Relaxed structures from a DFT study of SiH4 adsorbed on hydroxylated MgO(111), with 13.1 bridging OH per nm²

They can include metastable forms and reference structures, such as a clean host or a free molecule. Learned potentials proposed many of the starting structures, and made any amorphous part.

A slab (H28Mg36O48Si), relaxed in r2SCAN+rVV10 with the first 36 atoms held:
113
Lattice="10.2758 0 0 -5.1379 8.8991 0 0 0 26" pbc="T T F"
H 0.854 1.482 5
H 5.992 1.482 5
H 3.423 2.966 5
H 8.561 2.966 5
H 0.854 4.449 5
H 5.992 4.449 5
H -1.714 5.932 5
H 3.423 5.932 5
H 0.854 7.415 5
H 5.992 7.415 5
H -1.714 8.898 5
H 3.424 8.898 5
O 0.855 1.48 5.954
O 5.993 1.48 5.954
O 3.424 2.963 5.954
O 8.562 2.963 5.954
O 0.855 4.446 5.954
O 5.993 4.446 5.954
O -1.714 5.929 5.954
O 3.424 5.929 5.954
O 0.855 7.412 5.954
O 5.993 7.412 5.954
O -1.714 8.896 5.954
O 3.424 8.896 5.954
Mg 2.567 1.48 7.016
Mg 7.705 1.48 7.016
Mg -0.002 2.963 7.016
Mg 5.136 2.963 7.016
Mg 2.567 4.446 7.016
Mg 7.705 4.446 7.016
Mg -0.002 5.93 7.016
Mg 5.136 5.93 7.016
Mg -2.57 7.413 7.016
Mg 2.567 7.413 7.016
Mg -0.002 8.896 7.016
Mg 5.136 8.896 7.016
O 4.28 1.48 8.235
O 9.418 1.48 8.235
O 1.711 2.963 8.235
O 6.848 2.963 8.234
O -0.858 4.447 8.235
O 4.28 4.447 8.235
O 1.71 5.93 8.235
O 6.849 5.93 8.235
O -0.858 7.413 8.235
O 4.28 7.413 8.234
O -3.427 8.896 8.235
O 1.711 8.896 8.235
Mg 0.854 1.48 9.447
Mg 5.992 1.481 9.447
Mg 3.424 2.963 9.447
Mg 8.561 2.963 9.447
Mg 0.854 4.446 9.447
Mg 5.992 4.446 9.446
Mg -1.714 5.93 9.447
Mg 3.423 5.93 9.447
Mg 0.854 7.413 9.447
Mg 5.992 7.414 9.446
Mg -1.714 8.896 9.448
Mg 3.424 8.896 9.447
O 2.567 1.48 10.66
O 7.706 1.481 10.66
O -0.002 2.963 10.659
O 5.136 2.963 10.66
O 2.567 4.446 10.659
O 7.704 4.445 10.657
O -0.003 5.93 10.663
O 5.135 5.93 10.659
O -2.571 7.413 10.659
O 2.568 7.413 10.657
O -0.002 8.896 10.659
O 5.136 8.896 10.66
Mg 4.28 1.48 11.879
Mg 9.418 1.481 11.879
Mg 1.712 2.963 11.876
Mg 6.848 2.963 11.879
Mg -0.859 4.446 11.878
Mg 4.28 4.447 11.878
Mg 1.711 5.93 11.876
Mg 6.847 5.931 11.871
Mg -0.859 7.415 11.883
Mg 4.28 7.413 11.878
Mg -3.427 8.896 11.88
Mg 1.712 8.898 11.874
O 3.422 -0.001 12.943
O 0.854 1.481 12.941
O 5.993 1.48 12.94
O 3.424 2.964 12.941
O 8.56 2.964 12.942
O 0.856 4.446 12.939
O 5.994 4.449 12.94
O -1.718 5.929 12.937
O 3.423 5.931 12.941
O 0.857 7.416 12.937
O 5.994 7.412 12.94
O 3.423 8.896 12.941
H 8.562 0.002 13.894
H 0.866 1.474 13.894
H 5.993 1.477 13.893
H 3.423 2.948 13.894
H -1.708 2.978 13.895
H 0.868 4.431 13.892
H 5.98 4.441 13.894
H -1.805 5.905 13.886
H 3.406 5.927 13.895
H 0.896 7.441 13.889
H 5.984 7.413 13.893
H -1.7 8.873 13.896
H 1.178 5.953 15.794
H -0.798 7.355 15.784
H -1.024 4.944 15.9
Si -0.202 6.107 16.314
H -0.162 6.168 17.795

A slab (H28Mg36O48Si), relaxed in r2SCAN+rVV10 with the first 36 atoms held:
113
Lattice="10.2758 0 0 -5.1379 8.8991 0 0 0 26" pbc="T T F"
H 0.854 1.482 5
H 5.992 1.482 5
H 3.423 2.966 5
H 8.561 2.966 5
H 0.854 4.449 5
H 5.992 4.449 5
H -1.714 5.932 5
H 3.423 5.932 5
H 0.854 7.415 5
H 5.992 7.415 5
H -1.714 8.898 5
H 3.424 8.898 5
O 0.855 1.48 5.954
O 5.993 1.48 5.954
O 3.424 2.963 5.954
O 8.562 2.963 5.954
O 0.855 4.446 5.954
O 5.993 4.446 5.954
O -1.714 5.929 5.954
O 3.424 5.929 5.954
O 0.855 7.412 5.954
O 5.993 7.412 5.954
O -1.714 8.896 5.954
O 3.424 8.896 5.954
Mg 2.567 1.48 7.016
Mg 7.705 1.48 7.016
Mg -0.002 2.963 7.016
Mg 5.136 2.963 7.016
Mg 2.567 4.446 7.016
Mg 7.705 4.446 7.016
Mg -0.002 5.93 7.016
Mg 5.136 5.93 7.016
Mg -2.57 7.413 7.016
Mg 2.567 7.413 7.016
Mg -0.002 8.896 7.016
Mg 5.136 8.896 7.016
O 4.28 1.48 8.235
O 9.418 1.48 8.235
O 1.71 2.963 8.235
O 6.849 2.963 8.235
O -0.858 4.446 8.235
O 4.28 4.447 8.234
O 1.71 5.93 8.235
O 6.849 5.929 8.235
O -0.858 7.413 8.235
O 4.28 7.413 8.235
O -3.427 8.896 8.235
O 1.711 8.896 8.234
Mg 0.855 1.48 9.447
Mg 5.992 1.48 9.447
Mg 3.424 2.964 9.447
Mg 8.562 2.964 9.448
Mg 0.853 4.447 9.448
Mg 5.992 4.447 9.447
Mg -1.714 5.929 9.448
Mg 3.423 5.929 9.447
Mg 0.855 7.413 9.447
Mg 5.993 7.413 9.447
Mg -1.715 8.896 9.447
Mg 3.423 8.896 9.447
O 2.567 1.48 10.659
O 7.704 1.479 10.659
O -0.003 2.964 10.661
O 5.136 2.963 10.659
O 2.569 4.447 10.658
O 7.706 4.446 10.661
O -0.002 5.929 10.661
O 5.136 5.93 10.659
O -2.571 7.414 10.658
O 2.567 7.413 10.66
O -0.002 8.896 10.66
O 5.136 8.896 10.66
Mg 4.28 1.48 11.878
Mg 9.418 1.48 11.877
Mg 1.711 2.963 11.875
Mg 6.848 2.963 11.874
Mg -0.858 4.447 11.889
Mg 4.28 4.447 11.88
Mg 1.712 5.931 11.876
Mg 6.848 5.93 11.875
Mg -0.858 7.413 11.876
Mg 4.28 7.413 11.877
Mg -3.427 8.896 11.88
Mg 1.711 8.896 11.88
O 0.854 1.481 12.94
O 5.993 1.482 12.941
O 3.423 2.963 12.941
O 8.559 2.961 12.941
O 0.859 4.448 12.938
O 5.992 4.446 12.94
O -1.717 5.933 12.939
O 3.423 5.931 12.941
O 0.854 7.412 12.941
O 5.993 7.412 12.941
O -1.714 8.895 12.941
O 3.424 8.898 12.942
H 3.425 0.002 13.895
H 0.852 1.491 13.894
H 5.981 1.476 13.894
H 8.517 2.895 13.891
H 3.426 2.959 13.894
H 0.907 4.443 13.889
H 6.011 4.444 13.893
H 3.432 5.931 13.895
H -1.742 5.986 13.891
H 0.851 7.396 13.894
H 5.988 7.412 13.895
H 3.426 8.883 13.895
H -0.095 3.244 15.741
H -0.301 5.652 15.737
H -2.283 4.268 15.948
Si -0.847 4.393 16.298
H -0.699 4.41 17.774
